Relaxed structures from a DFT study of the reaction O-H* + SiH2I2 → O-SiHI2* + H2 (first ligand exchange) on α-cristobalite SiO2(101) with 4.9 single silanols per nm²

They can include metastable forms, forms that only their symmetry keeps from distorting, and reference structures, such as a clean host or a free molecule. Many lattices were held, and may come from another functional. Learned potentials proposed many of the starting structures, and made any amorphous part.

A slab (18 H, 2 I, 64 O and 33 Si atoms), relaxed in r2SCAN+rVV10 with the first 40 atoms held:
117
Lattice="12.8567 0 0 -2.0524 12.6918 0 0 0 27.5" pbc="T T F"
H 7.08 2.814 6
H 3.353 5.987 6
H -0.375 9.16 6
H 8.755 12.333 6
H 1.73 0.184 6.474
H 10.859 3.357 6.474
H 7.132 6.53 6.474
H 3.405 9.703 6.474
O 5.86 1.102 7.332
O 2.133 4.275 7.332
O 11.262 7.448 7.332
O 7.535 10.621 7.332
Si 6.589 2.542 7.355
Si 2.862 5.715 7.355
Si -0.866 8.888 7.355
Si 8.264 12.061 7.355
Si 2.254 0.295 7.843
O 9.267 0.518 7.773
Si 11.383 3.467 7.843
O 5.539 3.691 7.773
Si 7.656 6.64 7.843
O 1.812 6.864 7.773
Si 3.929 9.813 7.843
O 10.941 10.037 7.773
O 0 2.816 7.898
O 9.129 5.989 7.898
O 5.402 9.162 7.898
O 1.675 12.335 7.898
Si 5.232 0.017 8.345
O 2.383 1.84 8.29
Si 1.505 3.19 8.345
O 11.512 5.013 8.29
Si 10.634 6.363 8.345
O 7.785 8.186 8.29
Si 6.907 9.536 8.345
O 4.058 11.358 8.29
O 7.806 2.577 8.414
O 4.078 5.75 8.414
O 0.351 8.923 8.414
O 9.481 12.096 8.414
Si 10.775 11.237 8.85
Si 9.108 1.72 8.853
O 10.409 2.677 8.865
Si 5.379 4.894 8.853
O 6.682 5.848 8.865
Si 1.65 8.065 8.853
O 2.953 9.021 8.867
O -0.773 12.187 8.868
O 5.229 0.619 9.848
O 1.533 3.832 9.823
O 10.669 7.008 9.821
O 6.943 10.184 9.818
O 10.529 10.655 10.336
O 8.932 1.153 10.355
O 5.198 4.333 10.359
O 1.451 7.49 10.351
O 0.135 2.116 11.234
O 9.231 5.319 11.22
O 5.469 8.518 11.206
Si 4.61 0.405 11.325
Si 0.876 3.556 11.266
Si 10.002 6.743 11.259
Si 6.267 9.929 11.254
O 1.732 11.701 11.352
O -0.172 4.739 11.607
O 8.968 7.933 11.597
O 5.253 11.136 11.591
O 3.628 1.641 11.672
Si 9.425 1.356 11.886
Si 5.688 4.559 11.888
Si 1.929 7.676 11.887
Si 11.043 10.821 11.86
O -0.35 10.158 12.007
O 10.9 0.746 12.117
O 7.155 3.936 12.133
O 3.412 7.082 12.107
O 9.534 2.92 12.28
O 5.81 6.126 12.264
O 2.024 9.234 12.308
O -1.655 12.376 12.268
O 5.796 0.4 12.423
Si 12.453 1.084 12.373
O 2.035 3.604 12.389
Si 8.705 4.299 12.373
O 11.163 6.76 12.386
Si 4.95 7.49 12.353
O 7.424 9.925 12.384
Si 1.159 10.599 12.386
Si -0.386 5.875 12.744
Si 8.734 9.051 12.748
O 8.384 0.569 12.833
Si 3.375 2.791 12.788
O 0.897 6.857 12.831
O 10.011 10.043 12.838
Si 5.079 12.244 12.766
O 4.64 3.798 12.856
O -0.172 1.767 13.835
O 8.924 5.009 13.828
O 5.135 8.211 13.807
O 1.278 11.276 13.859
H 0.726 1.709 14.192
O 3.019 2.165 14.243
H 9.826 4.956 14.179
O -0.748 5.169 14.168
H 6.037 8.208 14.162
O 8.383 8.319 14.16
H 4.819 10.533 14.17
O 4.947 11.491 14.201
H -0.362 4.302 14.343
H 8.689 7.41 14.271
H 1.05 10.744 14.624
H 3.746 1.796 14.762
I 6.338 1.973 15.811
H 3.074 11.693 16.229
H 5.437 11.848 16.944
Si 4.11 12.482 16.914
I 5.427 0.085 19.228

A slab (18 H, 2 I, 64 O and 33 Si atoms), relaxed in r2SCAN+rVV10 with the first 40 atoms held:
117
Lattice="12.8567 0 0 -2.0524 12.6918 0 0 0 27.5" pbc="T T F"
H 7.08 2.814 6
H 3.353 5.987 6
H -0.375 9.16 6
H 8.755 12.333 6
H 1.73 0.184 6.474
H 10.859 3.357 6.474
H 7.132 6.53 6.474
H 3.405 9.703 6.474
O 5.86 1.102 7.332
O 2.133 4.275 7.332
O 11.262 7.448 7.332
O 7.535 10.621 7.332
Si 6.589 2.542 7.355
Si 2.862 5.715 7.355
Si -0.866 8.888 7.355
Si 8.264 12.061 7.355
Si 2.254 0.295 7.843
O 9.267 0.518 7.773
Si 11.383 3.467 7.843
O 5.539 3.691 7.773
Si 7.656 6.64 7.843
O 1.812 6.864 7.773
Si 3.929 9.813 7.843
O 10.941 10.037 7.773
O 0 2.816 7.898
O 9.129 5.989 7.898
O 5.402 9.162 7.898
O 1.675 12.335 7.898
Si 5.232 0.017 8.345
O 2.383 1.84 8.29
Si 1.505 3.19 8.345
O 11.512 5.013 8.29
Si 10.634 6.363 8.345
O 7.785 8.186 8.29
Si 6.907 9.536 8.345
O 4.058 11.358 8.29
O 7.806 2.577 8.414
O 4.078 5.75 8.414
O 0.351 8.923 8.414
O 9.481 12.096 8.414
Si 9.109 1.722 8.849
Si 10.777 11.237 8.85
O 10.409 2.679 8.865
Si 5.378 4.891 8.853
O 6.68 5.848 8.865
Si 1.649 8.065 8.855
O 2.954 9.02 8.867
O -0.773 12.189 8.867
O 5.245 0.637 9.839
O 1.535 3.84 9.819
O 10.676 7.012 9.818
O 6.917 10.159 9.835
O 5.194 4.299 10.347
O 10.536 10.66 10.338
O 8.942 1.154 10.352
O 1.442 7.497 10.354
O 0.133 2.134 11.231
O 9.197 5.35 11.203
Si 4.598 0.4 11.298
Si 0.876 3.573 11.261
Si 9.994 6.759 11.251
O 5.467 8.529 11.305
Si 6.277 9.929 11.297
O 1.751 11.681 11.287
O 3.594 1.616 11.649
O -0.171 4.755 11.599
O 8.978 7.966 11.581
O 5.286 11.161 11.637
Si 9.446 1.39 11.874
Si 5.684 4.522 11.876
Si 1.927 7.674 11.89
Si 11.065 10.836 11.857
O -0.325 10.182 11.995
O 10.907 0.762 12.132
O 7.158 3.908 12.119
O 3.398 7.049 12.091
O 9.565 2.957 12.245
O 5.799 6.09 12.231
O 2.039 9.232 12.315
O -1.641 12.396 12.254
O 5.776 0.418 12.412
Si 12.465 1.099 12.372
O 2.041 3.621 12.381
Si 8.698 4.315 12.352
O 11.146 6.756 12.388
Si 4.932 7.445 12.394
O 7.452 9.944 12.409
Si 1.19 10.606 12.365
Si -0.395 5.883 12.743
Si 5.083 12.309 12.75
O 8.382 0.637 12.831
Si 3.358 2.767 12.768
O 4.644 3.745 12.844
O 0.881 6.872 12.835
Si 8.766 9.067 12.753
O 10.038 10.064 12.841
O -0.15 1.78 13.834
O 8.916 5.02 13.81
O 1.318 11.332 13.812
O 5.056 8.036 13.896
H 0.76 1.741 14.165
O 2.966 2.117 14.207
H 9.822 4.976 14.154
O -0.753 5.163 14.162
H 8.706 7.384 14.227
O 8.468 8.318 14.165
O 4.937 11.594 14.201
H -0.376 4.289 14.32
H 5.939 8.174 14.259
H 3.572 1.478 14.603
H 1.55 10.799 14.583
Si 4.741 11.797 15.784
I 5.961 1.362 16.228
H 6.999 8.64 16.336
H 6.006 11.619 16.51
I 3.172 10.123 16.63
H 6.338 8.515 16.658

A slab (18 H, 2 I, 64 O and 33 Si atoms), relaxed in r2SCAN+rVV10 with the first 40 atoms held:
117
Lattice="12.8567 0 0 -2.0524 12.6918 0 0 0 27.5" pbc="T T F"
H 7.08 2.814 6
H 3.353 5.987 6
H -0.375 9.16 6
H 8.755 12.333 6
H 1.73 0.184 6.474
H 10.859 3.357 6.474
H 7.132 6.53 6.474
H 3.405 9.703 6.474
O 5.86 1.102 7.332
O 2.133 4.275 7.332
O 11.262 7.448 7.332
O 7.535 10.621 7.332
Si 6.589 2.542 7.355
Si 2.862 5.715 7.355
Si -0.866 8.888 7.355
Si 8.264 12.061 7.355
Si 2.254 0.295 7.843
O 9.267 0.518 7.773
Si 11.383 3.467 7.843
O 5.539 3.691 7.773
Si 7.656 6.64 7.843
O 1.812 6.864 7.773
Si 3.929 9.813 7.843
O 10.941 10.037 7.773
O 0 2.816 7.898
O 9.129 5.989 7.898
O 5.402 9.162 7.898
O 1.675 12.335 7.898
Si 5.232 0.017 8.345
O 2.383 1.84 8.29
Si 1.505 3.19 8.345
O 11.512 5.013 8.29
Si 10.634 6.363 8.345
O 7.785 8.186 8.29
Si 6.907 9.536 8.345
O 4.058 11.358 8.29
O 7.806 2.577 8.414
O 4.078 5.75 8.414
O 0.351 8.923 8.414
O 9.481 12.096 8.414
Si 10.779 11.24 8.849
Si 9.105 1.718 8.854
O 10.408 2.675 8.865
Si 5.378 4.892 8.854
O 6.681 5.848 8.866
Si 1.653 8.065 8.853
O 2.953 9.023 8.866
O -0.772 12.191 8.867
O 5.257 0.661 9.824
O 1.534 3.834 9.821
O 10.631 6.995 9.833
O 6.925 10.183 9.82
O 8.919 1.128 10.347
O 10.566 10.672 10.347
O 5.181 4.315 10.351
O 1.473 7.484 10.351
O 0.061 2.174 11.222
O 5.476 8.518 11.245
Si 4.592 0.425 11.27
Si 0.847 3.59 11.254
O 9.182 5.363 11.296
Si 9.976 6.773 11.292
Si 6.253 9.94 11.26
O 1.759 11.697 11.25
O 3.568 1.629 11.601
O -0.172 4.799 11.574
O 8.983 7.998 11.643
O 5.228 11.145 11.59
Si 9.391 1.349 11.883
Si 5.66 4.524 11.887
Si 1.944 7.693 11.888
Si 11.065 10.894 11.87
O 10.866 0.742 12.138
O 7.123 3.895 12.129
O 3.418 7.097 12.15
O -0.32 10.27 12.076
O 9.508 2.917 12.238
O 5.789 6.09 12.257
O 2.049 9.263 12.257
O -1.656 12.456 12.251
O 5.747 0.445 12.403
Si 12.409 1.137 12.368
O 2 3.609 12.39
Si 8.664 4.286 12.403
O 11.157 6.79 12.402
Si 4.968 7.472 12.385
O 7.417 9.978 12.382
Si 1.221 10.641 12.358
Si 3.327 2.755 12.745
Si -0.386 5.907 12.738
Si 5.013 12.261 12.749
O 8.341 0.561 12.832
O 4.595 3.753 12.835
O 0.889 6.901 12.824
Si 8.743 9.14 12.772
O 10.03 10.123 12.848
O -0.212 1.829 13.827
O 5.21 8.152 13.848
O 1.394 11.294 13.846
O 8.843 4.897 13.893
H 0.699 1.793 14.158
O 2.966 2.038 14.164
H 9.746 4.98 14.227
O -0.708 5.176 14.154
H 6.114 8.091 14.191
O 8.363 8.509 14.217
H -0.561 8.875 14.213
H 2.277 11.206 14.234
O 4.67 11.534 14.164
H -0.373 4.281 14.285
H 5.05 10.661 14.322
H 3.393 1.196 14.361
H 9.028 8.049 14.747
Si -0.34 9.028 15.659
H -0.558 10.404 16.141
I 1.932 8.332 16.185
I 10.854 7.593 16.764

A slab (18 H, 2 I, 64 O and 33 Si atoms), relaxed in r2SCAN+rVV10 with the first 40 atoms held:
117
Lattice="12.8567 0 0 -2.0524 12.6918 0 0 0 27.5" pbc="T T F"
H 7.08 2.814 6
H 3.353 5.987 6
H -0.375 9.16 6
H 8.755 12.333 6
H 1.73 0.184 6.474
H 10.859 3.357 6.474
H 7.132 6.53 6.474
H 3.405 9.703 6.474
O 5.86 1.102 7.332
O 2.133 4.275 7.332
O 11.262 7.448 7.332
O 7.535 10.621 7.332
Si 6.589 2.542 7.355
Si 2.862 5.715 7.355
Si -0.866 8.888 7.355
Si 8.264 12.061 7.355
Si 2.254 0.295 7.843
O 9.267 0.518 7.773
Si 11.383 3.467 7.843
O 5.539 3.691 7.773
Si 7.656 6.64 7.843
O 1.812 6.864 7.773
Si 3.929 9.813 7.843
O 10.941 10.037 7.773
O 0 2.816 7.898
O 9.129 5.989 7.898
O 5.402 9.162 7.898
O 1.675 12.335 7.898
Si 5.232 0.017 8.345
O 2.383 1.84 8.29
Si 1.505 3.19 8.345
O 11.512 5.013 8.29
Si 10.634 6.363 8.345
O 7.785 8.186 8.29
Si 6.907 9.536 8.345
O 4.058 11.358 8.29
O 7.806 2.577 8.414
O 4.078 5.75 8.414
O 0.351 8.923 8.414
O 9.481 12.096 8.414
Si 1.654 8.066 8.85
Si 10.779 11.238 8.848
Si 9.104 1.717 8.853
O 10.407 2.673 8.867
Si 5.379 4.892 8.853
O 6.681 5.848 8.866
O 2.953 9.025 8.865
O -0.773 12.192 8.866
O 5.265 0.675 9.818
O 1.502 3.821 9.832
O 10.643 6.998 9.831
O 6.935 10.187 9.818
O 8.898 1.12 10.34
O 1.489 7.483 10.348
O 10.573 10.645 10.336
O 5.187 4.318 10.352
O 5.506 8.514 11.243
O 1.75 11.73 11.233
Si 4.6 0.448 11.263
O 0.078 2.193 11.327
Si 0.865 3.606 11.298
O 9.23 5.343 11.297
Si 10.002 6.765 11.293
Si 6.274 9.94 11.262
O 3.591 1.657 11.605
O -0.143 4.824 11.639
O 8.984 7.973 11.643
O 5.241 11.134 11.599
Si 9.402 1.317 11.868
Si 5.691 4.526 11.879
Si 1.981 7.727 11.872
Si 11.084 10.874 11.854
O 10.868 0.679 12.074
O 7.158 3.895 12.097
O 3.444 7.11 12.148
O -0.296 10.252 12.058
O 9.538 2.884 12.227
O 2.105 9.303 12.207
O -1.641 12.436 12.216
O 5.822 6.092 12.251
Si 1.238 10.656 12.331
O 5.757 0.444 12.394
Si 12.394 1.095 12.398
O 2.054 3.649 12.393
Si 8.702 4.256 12.386
O 11.182 6.813 12.401
Si 4.997 7.471 12.382
O 7.442 9.976 12.382
Si 5.018 12.257 12.748
O 8.352 0.548 12.835
Si 3.364 2.777 12.759
O 4.643 3.763 12.847
Si -0.341 5.964 12.767
O 0.912 6.987 12.833
Si 8.763 9.125 12.762
O 10.06 10.093 12.839
O 5.239 8.146 13.849
O 1.41 11.289 13.831
O 12.499 1.653 13.911
O 8.893 4.856 13.885
H 0.501 1.959 14.226
O 3.028 2.067 14.183
O -0.559 5.207 14.186
H 6.15 8.099 14.178
O 8.388 8.492 14.213
H -0.458 9.056 14.236
H 2.314 11.257 14.181
O 4.651 11.534 14.162
H 3.372 1.181 14.334
H 9.776 4.753 14.261
H 5.034 10.665 14.329
H 9.03 7.936 14.669
H -0.542 5.73 14.996
Si -0.155 9.147 15.669
I 2.13 8.429 16.078
H -0.407 10.469 16.267
I 11.118 7.569 16.739

A slab (18 H, 2 I, 64 O and 33 Si atoms), relaxed in r2SCAN+rVV10 with the first 40 atoms held:
117
Lattice="12.8567 0 0 -2.0524 12.6918 0 0 0 27.5" pbc="T T F"
H 7.08 2.814 6
H 3.353 5.987 6
H -0.375 9.16 6
H 8.755 12.333 6
H 1.73 0.184 6.474
H 10.859 3.357 6.474
H 7.132 6.53 6.474
H 3.405 9.703 6.474
O 5.86 1.102 7.332
O 2.133 4.275 7.332
O 11.262 7.448 7.332
O 7.535 10.621 7.332
Si 6.589 2.542 7.355
Si 2.862 5.715 7.355
Si -0.866 8.888 7.355
Si 8.264 12.061 7.355
Si 2.254 0.295 7.843
O 9.267 0.518 7.773
Si 11.383 3.467 7.843
O 5.539 3.691 7.773
Si 7.656 6.64 7.843
O 1.812 6.864 7.773
Si 3.929 9.813 7.843
O 10.941 10.037 7.773
O 0 2.816 7.898
O 9.129 5.989 7.898
O 5.402 9.162 7.898
O 1.675 12.335 7.898
Si 5.232 0.017 8.345
O 2.383 1.84 8.29
Si 1.505 3.19 8.345
O 11.512 5.013 8.29
Si 10.634 6.363 8.345
O 7.785 8.186 8.29
Si 6.907 9.536 8.345
O 4.058 11.358 8.29
O 7.806 2.577 8.414
O 4.078 5.75 8.414
O 0.351 8.923 8.414
O 9.481 12.096 8.414
Si 1.645 8.064 8.847
Si 9.106 1.719 8.856
O 10.409 2.674 8.865
Si 5.377 4.893 8.857
O 6.682 5.847 8.866
O 2.954 9.014 8.87
Si 10.781 11.24 8.85
O -0.772 12.193 8.866
O 5.26 0.648 9.83
O 1.55 3.835 9.819
O 10.652 7 9.827
O 6.942 10.146 9.84
O 1.389 7.483 10.332
O 10.586 10.672 10.349
O 8.918 1.151 10.358
O 5.179 4.337 10.363
O 0.102 2.131 11.193
Si 0.873 3.555 11.248
O 9.22 5.322 11.249
O 1.821 11.624 11.25
Si 4.619 0.371 11.28
Si 10.002 6.742 11.278
O 5.526 8.473 11.288
Si 6.311 9.892 11.302
O 3.574 1.552 11.632
O -0.168 4.741 11.58
O 8.99 7.945 11.639
O 5.287 11.098 11.634
Si 9.404 1.349 11.893
Si 5.654 4.514 11.904
Si 1.914 7.634 11.851
Si 11.09 10.876 11.874
O 3.388 6.992 11.973
O 10.885 0.747 12.116
O 7.134 3.912 12.116
O -0.294 10.25 12.078
O 9.508 2.911 12.292
O 2.055 9.186 12.282
O -1.637 12.437 12.271
O 5.784 0.402 12.401
Si 12.432 1.121 12.355
O 2.027 3.569 12.381
Si 8.676 4.293 12.386
O 5.746 6.066 12.351
O 11.18 6.748 12.389
Si 4.893 7.438 12.357
O 7.468 9.905 12.43
Si 1.253 10.587 12.364
Si -0.382 5.85 12.742
O 8.372 0.544 12.844
Si 3.341 2.701 12.753
O 4.618 3.689 12.837
O 0.908 6.829 12.831
Si 8.813 9.07 12.8
O 10.058 10.103 12.84
Si 5.053 12.232 12.769
O -0.201 1.846 13.801
O 8.847 4.991 13.848
O 4.965 8.204 13.794
O 1.433 11.251 13.846
H 0.701 1.796 14.152
O 2.97 2.01 14.183
H 9.747 5.029 14.204
O -0.716 5.112 14.151
H 2.318 11.172 14.232
O 4.71 11.528 14.195
H -0.433 4.194 14.251
H 8.449 7.472 14.323
O 8.711 8.398 14.264
H 3.381 1.163 14.386
H -0.343 8.67 14.369
H 5.135 10.68 14.373
H 4.345 7.927 14.479
Si -0.159 8.932 15.806
H -0.525 10.304 16.198
I 2.232 8.653 16.349
I 11.374 7.353 17.092

A slab (18 H, 2 I, 64 O and 33 Si atoms), relaxed in r2SCAN+rVV10 with the first 40 atoms held:
117
Lattice="12.8567 0 0 -2.0524 12.6918 0 0 0 27.5" pbc="T T F"
H 7.08 2.814 6
H 3.353 5.987 6
H -0.375 9.16 6
H 8.755 12.333 6
H 1.73 0.184 6.474
H 10.859 3.357 6.474
H 7.132 6.53 6.474
H 3.405 9.703 6.474
O 5.86 1.102 7.332
O 2.133 4.275 7.332
O 11.262 7.448 7.332
O 7.535 10.621 7.332
Si 6.589 2.542 7.355
Si 2.862 5.715 7.355
Si -0.866 8.888 7.355
Si 8.264 12.061 7.355
Si 2.254 0.294 7.843
O 9.266 0.518 7.774
Si 11.383 3.467 7.843
O 5.539 3.691 7.774
Si 7.656 6.64 7.843
O 1.812 6.864 7.774
Si 3.929 9.813 7.843
O 10.942 10.037 7.774
O 0 2.816 7.898
O 9.129 5.989 7.898
O 5.402 9.162 7.898
O 1.675 12.335 7.898
Si 5.232 0.017 8.345
O 2.383 1.84 8.29
Si 1.505 3.19 8.345
O 11.512 5.013 8.29
Si 10.634 6.363 8.345
O 7.785 8.186 8.29
Si 6.907 9.536 8.345
O 4.058 11.358 8.29
O 7.806 2.577 8.414
O 4.078 5.75 8.414
O 0.351 8.923 8.414
O 9.48 12.096 8.414
Si 10.774 11.236 8.848
Si 9.108 1.719 8.853
O 10.409 2.677 8.866
Si 5.379 4.892 8.854
O 6.681 5.849 8.866
Si 1.652 8.067 8.85
O 2.953 9.023 8.866
O -0.774 12.187 8.868
O 5.255 0.63 9.84
O 1.516 3.824 9.831
O 10.669 7.015 9.817
O 6.931 10.184 9.822
O 10.523 10.639 10.326
O 8.928 1.147 10.351
O 5.193 4.321 10.355
O 1.474 7.494 10.352
O 9.217 5.33 11.207
O 5.485 8.525 11.242
Si 4.622 0.409 11.307
O 0.122 2.151 11.294
Si 0.876 3.583 11.292
Si 9.993 6.75 11.251
Si 6.274 9.942 11.27
O 1.742 11.708 11.314
O 3.625 1.638 11.637
O -0.144 4.788 11.641
O 8.962 7.945 11.588
O 5.26 11.147 11.62
Si 11.05 10.819 11.844
Si 9.428 1.359 11.879
Si 5.694 4.537 11.882
Si 1.952 7.71 11.882
O -0.34 10.158 11.98
O 10.894 0.726 12.107
O 7.164 3.919 12.113
O 3.424 7.105 12.145
O 9.558 2.927 12.248
O -1.647 12.378 12.225
O 5.813 6.106 12.25
O 2.05 9.273 12.286
O 5.783 0.407 12.431
Si 12.442 1.073 12.39
O 2.058 3.625 12.398
Si 8.712 4.295 12.355
O 11.148 6.77 12.381
Si 4.975 7.479 12.374
O 7.442 9.944 12.389
Si 1.161 10.623 12.358
Si 8.747 9.061 12.744
O 8.369 0.609 12.835
Si 3.381 2.773 12.767
Si -0.378 5.937 12.762
O 0.905 6.924 12.834
O 10.032 10.042 12.837
Si 5.078 12.265 12.789
O 4.651 3.771 12.853
O 8.932 4.999 13.811
O 5.19 8.153 13.846
O 1.255 11.323 13.826
O -0.218 1.665 13.887
H 0.693 1.741 14.202
O 3.037 2.086 14.205
H 9.814 4.894 14.197
O -0.738 5.297 14.212
H 6.108 8.201 14.154
O 8.402 8.324 14.157
O 4.956 11.564 14.241
H 8.721 7.419 14.266
H 4.749 10.624 14.259
H 3.511 1.277 14.429
H 0.865 10.829 14.559
H -0.024 4.914 14.734
H 2.796 8.567 14.769
I 2.536 5.52 15.827
Si 2.186 7.936 15.949
I -0.171 8.615 15.958
H 2.781 8.401 17.215

A slab (16 H, 2 I, 64 O and 33 Si atoms), relaxed in r2SCAN+rVV10 with the first 40 atoms held:
115
Lattice="12.8567 0 0 -2.0524 12.6918 0 0 0 27.5" pbc="T T F"
H 7.08 2.814 6
H 3.353 5.987 6
H -0.375 9.16 6
H 8.755 12.333 6
H 1.73 0.184 6.474
H 10.859 3.357 6.474
H 7.132 6.53 6.474
H 3.405 9.703 6.474
O 5.86 1.102 7.332
O 2.133 4.275 7.332
O 11.262 7.448 7.332
O 7.535 10.621 7.332
Si 6.589 2.542 7.355
Si 2.862 5.715 7.355
Si -0.866 8.888 7.355
Si 8.264 12.061 7.355
Si 2.254 0.295 7.843
O 9.267 0.518 7.773
Si 11.383 3.467 7.843
O 5.539 3.691 7.773
Si 7.656 6.64 7.843
O 1.812 6.864 7.773
Si 3.929 9.813 7.843
O 10.941 10.037 7.773
O 0 2.816 7.898
O 9.129 5.989 7.898
O 5.402 9.162 7.898
O 1.675 12.335 7.898
Si 5.232 0.017 8.345
O 2.383 1.84 8.29
Si 1.505 3.19 8.345
O 11.512 5.013 8.29
Si 10.634 6.363 8.345
O 7.785 8.186 8.29
Si 6.907 9.536 8.345
O 4.058 11.358 8.29
O 7.806 2.577 8.414
O 4.078 5.75 8.414
O 0.351 8.923 8.414
O 9.481 12.096 8.414
Si 9.108 1.719 8.855
O 10.409 2.676 8.864
Si 5.379 4.893 8.854
O 6.681 5.848 8.865
Si 1.65 8.064 8.851
O 2.952 9.022 8.868
Si 10.776 11.238 8.85
O -0.772 12.187 8.868
O 5.238 0.632 9.842
O 1.526 3.837 9.819
O 10.672 7.011 9.82
O 6.937 10.178 9.822
O 1.456 7.477 10.345
O 10.533 10.665 10.34
O 8.93 1.152 10.357
O 5.191 4.329 10.358
O 0.126 2.127 11.236
O 9.224 5.323 11.21
O 5.457 8.519 11.216
Si 4.608 0.412 11.312
Si 0.867 3.568 11.262
Si 9.997 6.746 11.255
Si 6.26 9.928 11.26
O 1.734 11.703 11.309
O -0.179 4.752 11.603
O 8.963 7.94 11.588
O 5.253 11.14 11.597
O 3.61 1.633 11.662
Si 9.413 1.359 11.892
Si 5.68 4.549 11.889
Si 1.928 7.668 11.882
Si 11.034 10.838 11.868
O -0.35 10.189 12.015
O 10.889 0.754 12.132
O 7.151 3.935 12.128
O 3.409 7.08 12.124
O 9.526 2.925 12.28
O 5.8 6.116 12.266
O 2.028 9.236 12.27
Si 1.17 10.599 12.341
O -1.665 12.393 12.279
O 5.778 0.407 12.426
Si 12.442 1.101 12.381
O 2.037 3.626 12.375
Si 8.699 4.306 12.366
O 11.153 6.766 12.387
Si 4.949 7.484 12.363
O 7.415 9.919 12.393
Si -0.396 5.883 12.747
Si 8.732 9.051 12.747
O 8.364 0.576 12.835
Si 3.358 2.785 12.777
O 0.889 6.866 12.827
O 10.002 10.051 12.833
Si 5.059 12.243 12.776
O 4.634 3.776 12.853
O -0.177 1.797 13.836
O 8.922 5.028 13.814
O 5.154 8.196 13.818
O 1.329 11.222 13.838
H 0.73 1.761 14.178
O 2.953 2.155 14.217
H 9.822 4.971 14.168
O -0.755 5.169 14.166
H 6.054 8.16 14.175
O 8.397 8.308 14.157
H 4.97 10.551 14.229
O 4.853 11.509 14.204
H -0.386 4.293 14.328
H 8.699 7.395 14.252
H 3.544 1.558 14.694
Si 1.575 10.624 15.327
H 2.741 9.726 15.378
I -0.398 9.372 16.007
I 1.981 12.521 16.806

A slab (16 H, 2 I, 64 O and 33 Si atoms), relaxed in r2SCAN+rVV10 with the first 40 atoms held:
115
Lattice="12.8567 0 0 -2.0524 12.6918 0 0 0 27.5" pbc="T T F"
H 7.08 2.814 6
H 3.353 5.987 6
H -0.375 9.16 6
H 8.755 12.333 6
H 1.73 0.184 6.474
H 10.859 3.357 6.474
H 7.132 6.53 6.474
H 3.405 9.703 6.474
O 5.86 1.102 7.332
O 2.133 4.275 7.332
O 11.262 7.448 7.332
O 7.535 10.621 7.332
Si 6.589 2.542 7.355
Si 2.862 5.715 7.355
Si -0.866 8.888 7.355
Si 8.264 12.061 7.355
Si 2.254 0.295 7.843
O 9.267 0.518 7.773
Si 11.383 3.467 7.843
O 5.539 3.691 7.773
Si 7.656 6.64 7.843
O 1.812 6.864 7.773
Si 3.929 9.813 7.843
O 10.941 10.037 7.773
O 0 2.816 7.898
O 9.129 5.989 7.898
O 5.402 9.162 7.898
O 1.675 12.335 7.898
Si 5.232 0.017 8.345
O 2.383 1.84 8.29
Si 1.505 3.19 8.345
O 11.512 5.013 8.29
Si 10.634 6.363 8.345
O 7.785 8.186 8.29
Si 6.907 9.536 8.345
O 4.058 11.358 8.29
O 7.806 2.577 8.414
O 4.078 5.75 8.414
O 0.351 8.923 8.414
O 9.481 12.096 8.414
Si 10.776 11.237 8.849
Si 9.109 1.721 8.851
O 10.409 2.678 8.864
Si 5.378 4.892 8.853
O 6.68 5.849 8.865
Si 1.65 8.065 8.854
O 2.953 9.021 8.867
O -0.772 12.187 8.868
O 5.242 0.633 9.841
O 1.538 3.836 9.821
O 10.674 7.018 9.816
O 6.922 10.163 9.831
O 5.193 4.308 10.348
O 10.529 10.658 10.336
O 8.942 1.155 10.354
O 1.446 7.491 10.351
O 0.142 2.126 11.234
O 9.204 5.347 11.195
Si 9.994 6.76 11.25
Si 4.603 0.407 11.304
Si 0.882 3.567 11.265
O 5.457 8.542 11.293
Si 6.271 9.941 11.289
O 1.762 11.683 11.313
O 3.597 1.621 11.648
O -0.167 4.748 11.602
O 8.974 7.961 11.588
O 5.285 11.181 11.61
Si 9.444 1.389 11.878
Si 5.685 4.534 11.877
Si 1.926 7.672 11.889
Si 11.048 10.83 11.858
O -0.342 10.169 11.996
O 10.908 0.765 12.132
O 7.159 3.921 12.115
O 3.401 7.061 12.102
O 9.561 2.957 12.247
O 5.8 6.103 12.234
Si 8.701 4.319 12.35
O 2.027 9.232 12.307
O -1.648 12.386 12.259
O 5.779 0.43 12.418
Si 12.466 1.095 12.376
O 2.043 3.616 12.389
O 11.15 6.756 12.382
Si 4.937 7.461 12.392
O 7.442 9.947 12.403
Si 1.171 10.601 12.36
Si -0.395 5.88 12.742
Si 5.083 12.309 12.749
O 8.383 0.633 12.835
Si 3.366 2.769 12.774
O 4.646 3.756 12.843
O 0.882 6.869 12.832
Si 8.749 9.063 12.758
O 10.027 10.056 12.845
O -0.144 1.775 13.837
O 8.92 5.032 13.802
O 1.3 11.323 13.814
O 5.078 8.074 13.888
H 0.767 1.74 14.166
O 2.994 2.116 14.215
H 9.82 4.977 14.156
O -0.758 5.168 14.162
H 8.684 7.387 14.24
H 5.969 8.192 14.245
O 8.431 8.316 14.166
O 4.935 11.578 14.178
H -0.37 4.302 14.337
H 3.606 1.49 14.625
H 0.983 10.857 14.592
H 3.313 9.991 15.361
Si 4.298 11.063 15.557
I 5.212 0.255 16.655
I 6.095 10.233 16.963
